Relaxed point defects in PbSb2Te4 (R-3m)

Each is one defect in a periodic cell, named by the atoms that it adds and removes. Nearby atoms may have rearranged, and its site needn't be the most stable one. Unless it was free, the lattice is the bulk crystal's, which may come from another functional.

Pb in place of one Sb atom (Pb17Sb31Te64, charge -1), relaxed in r2SCAN+rVV10:
112
Lattice="8.7258 -5.0378 -14.1003 0 10.0756 -14.1003 8.7258 5.0378 14.1003" pbc="T T T"
Te 8.712 5.032 -22.551
Te 8.736 2.527 -19.751
Te 6.561 6.303 -19.751
Te 10.918 6.303 -19.751
Sb 8.733 -0.003 -18.078
Sb 6.549 3.772 -18.066
Sb 10.917 3.77 -18.069
Sb 13.094 7.547 -18.078
Sb 4.374 7.551 -18.078
Sb 8.735 7.555 -18.067
Te 8.727 -2.518 -16.116
Te 6.542 1.255 -16.119
Te 10.91 1.256 -16.119
Te 4.358 5.042 -16.119
Te 8.731 5.041 -16.092
Te 13.099 5.038 -16.12
Te 2.184 8.819 -16.116
Te 6.543 8.825 -16.118
Te 10.915 8.824 -16.119
Te 15.273 8.818 -16.116
Pb 8.723 2.529 -14.095
Pb 6.553 6.296 -14.095
Pb 10.901 6.294 -14.098
Te 8.724 -0.005 -12.093
Te 6.491 3.747 -12.145
Te 10.953 3.751 -12.137
Te 4.359 7.56 -12.092
Te 8.727 7.614 -12.141
Te 13.092 7.557 -12.093
Sb 8.717 -2.51 -10.126
Sb 6.563 1.268 -10.103
Sb 10.872 1.265 -10.106
Pb 8.719 5.045 -10.141
Sb 4.367 5.072 -10.101
Sb 13.064 5.07 -10.102
Sb 2.173 8.822 -10.125
Sb 6.522 8.799 -10.099
Sb 10.917 8.802 -10.103
Sb 15.259 8.822 -10.127
Te 10.902 -1.278 -8.451
Te 15.269 6.291 -8.45
Te 13.083 10.083 -8.451
Te 6.526 -1.275 -8.449
Te 8.708 2.4 -8.406
Te 4.358 2.519 -8.445
Te 13.065 2.518 -8.447
Te 2.153 6.292 -8.445
Te 6.433 6.345 -8.404
Te 10.999 6.357 -8.395
Te 4.341 10.084 -8.446
Te 8.715 10.057 -8.446
Te 4.378 0.005 -5.658
Te 8.742 -0.025 -5.653
Te 13.102 0.001 -5.658
Te 2.191 3.786 -5.659
Te 6.553 3.783 -5.68
Te 10.924 3.785 -5.681
Te 15.286 3.786 -5.659
Te 4.348 7.58 -5.654
Te 8.745 7.565 -5.679
Te 13.131 7.582 -5.653
Te 6.557 11.342 -5.658
Te 10.926 11.346 -5.66
Sb 2.193 1.255 -3.982
Sb 6.563 1.257 -3.987
Sb 10.908 1.254 -3.987
Sb 15.275 1.255 -3.983
Sb 4.376 5.038 -3.987
Sb 8.733 5.032 -3.999
Sb 13.092 5.039 -3.988
Sb 6.551 8.801 -3.988
Sb 10.92 8.803 -3.988
Sb 8.735 12.585 -3.983
Te 10.894 6.288 -2.052
Te 4.369 2.524 -2.024
Te 8.732 2.539 -2.047
Te 13.088 2.523 -2.025
Te 6.562 6.292 -2.045
Te 8.729 10.074 -2.025
Pb 4.372 0.006 -0.002
Pb 8.728 0.016 -0.008
Pb 13.081 0.003 -0.003
Pb 2.188 3.785 -0.004
Pb 6.552 3.78 0.001
Pb 10.908 3.783 0.005
Pb 15.263 3.783 -0.003
Pb 4.375 7.549 -0.007
Pb 8.728 7.554 0.002
Pb 13.073 7.553 -0.011
Pb 6.542 11.325 -0.005
Pb 10.909 11.329 -0.002
Te 2.179 1.258 2.006
Te 6.544 1.269 1.999
Te 10.905 1.271 1.997
Te 15.27 1.259 2.005
Te 4.37 5.03 1.999
Te 8.725 5.038 2.013
Te 13.078 5.036 1.996
Te 6.554 8.809 1.996
Te 10.897 8.813 1.999
Te 8.723 12.594 2.005
Sb 4.36 2.526 3.967
Sb 8.719 2.516 3.97
Sb 13.077 2.532 3.966
Sb 6.527 6.309 3.968
Sb 10.909 6.313 3.969
Sb 8.716 10.078 3.968
Te 6.531 3.772 5.648
Te 10.895 3.775 5.648
Te 8.711 7.55 5.648
Te 8.74 5.045 8.442
Pb 8.726 5.038 14.094

Sb in place of one Te atom (Pb16Sb33Te63, charge -1), relaxed in r2SCAN+rVV10:
112
Lattice="8.7258 -5.0378 -14.1003 0 10.0756 -14.1003 8.7258 5.0378 14.1003" pbc="T T T"
Sb 8.712 5.036 -22.362
Te 8.739 2.534 -19.774
Te 6.562 6.299 -19.774
Te 10.916 6.301 -19.77
Sb 8.733 -0.004 -18.082
Sb 6.566 3.781 -18.062
Sb 10.901 3.78 -18.063
Sb 4.373 7.548 -18.081
Sb 8.731 7.534 -18.065
Sb 13.094 7.552 -18.084
Te 8.729 -2.513 -16.11
Te 6.551 1.261 -16.115
Te 10.909 1.26 -16.115
Te 4.364 5.046 -16.114
Te 8.726 5.039 -16.126
Te 13.094 5.044 -16.118
Te 2.185 8.817 -16.11
Te 6.54 8.816 -16.114
Te 10.909 8.818 -16.117
Te 15.271 8.816 -16.112
Pb 8.721 -5.034 -14.092
Pb 6.559 -1.267 -14.074
Pb 10.893 -1.268 -14.074
Pb 4.373 2.525 -14.097
Pb 8.729 2.506 -14.067
Pb 13.083 2.527 -14.096
Pb 2.181 6.317 -14.074
Pb 6.535 6.303 -14.066
Pb 10.92 6.306 -14.068
Pb 15.273 6.316 -14.071
Pb 4.345 10.066 -14.074
Pb 8.724 10.067 -14.098
Pb 13.102 10.071 -14.077
Te 8.725 0.021 -12.103
Te 6.542 3.775 -12.08
Te 10.909 3.779 -12.08
Te 4.38 7.546 -12.1
Te 13.064 7.545 -12.111
Te 8.726 7.56 -12.079
Sb 6.549 1.252 -10.123
Sb 10.888 1.252 -10.122
Sb 8.719 5.046 -10.12
Sb 4.35 5.063 -10.122
Sb 13.088 5.065 -10.125
Sb 6.516 8.824 -10.122
Sb 10.917 8.82 -10.125
Sb 8.717 -2.624 -9.989
Sb 2.076 8.881 -9.994
Sb 15.364 8.882 -9.986
Te 6.527 -1.274 -8.431
Te 10.895 -1.272 -8.425
Te 4.353 2.513 -8.444
Te 8.713 2.506 -8.443
Te 13.074 2.516 -8.446
Te 2.162 6.297 -8.43
Te 6.525 6.298 -8.444
Te 10.902 6.298 -8.445
Te 15.263 6.297 -8.43
Te 4.343 10.075 -8.427
Te 8.714 10.068 -8.447
Te 13.081 10.072 -8.434
Te 4.372 0.01 -5.654
Te 13.108 0.013 -5.657
Te 2.195 3.78 -5.654
Te 6.557 3.784 -5.651
Te 10.923 3.786 -5.65
Te 15.284 3.78 -5.655
Te 8.739 7.567 -5.651
Te 6.561 11.345 -5.656
Te 10.914 11.343 -5.655
Te 8.74 0.005 -5.643
Te 4.374 7.565 -5.643
Te 13.104 7.565 -5.644
Sb 6.548 1.247 -3.97
Sb 10.918 1.248 -3.971
Sb 2.189 1.253 -3.972
Sb 15.277 1.254 -3.973
Sb 4.365 5.031 -3.97
Sb 8.734 5.034 -3.979
Sb 13.104 5.034 -3.971
Sb 6.549 8.817 -3.971
Sb 10.918 8.817 -3.97
Sb 8.735 12.589 -3.974
Te 4.362 2.518 -2.004
Te 8.727 2.522 -2.009
Te 13.094 2.52 -2.008
Te 6.546 6.301 -2.009
Te 10.91 6.301 -2.008
Te 8.727 10.082 -2.006
Pb 6.539 3.776 0.002
Pb 10.913 3.776 0.001
Pb 8.727 7.564 0.003
Te 2.171 1.252 2.03
Te 6.54 1.259 2.014
Te 10.906 1.258 2.014
Te 15.275 1.257 2.027
Te 4.359 5.037 2.015
Te 8.724 5.037 2.011
Te 13.088 5.037 2.015
Te 6.544 8.819 2.016
Te 10.906 8.817 2.016
Te 8.728 12.604 2.029
Sb 4.34 2.519 3.985
Sb 8.717 2.519 3.982
Sb 13.093 2.517 3.982
Sb 6.53 6.31 3.983
Sb 10.906 6.306 3.983
Sb 8.721 10.1 3.985
Te 6.53 3.773 5.653
Te 10.894 3.77 5.656
Te 8.714 7.551 5.655
Te 8.739 5.045 8.448
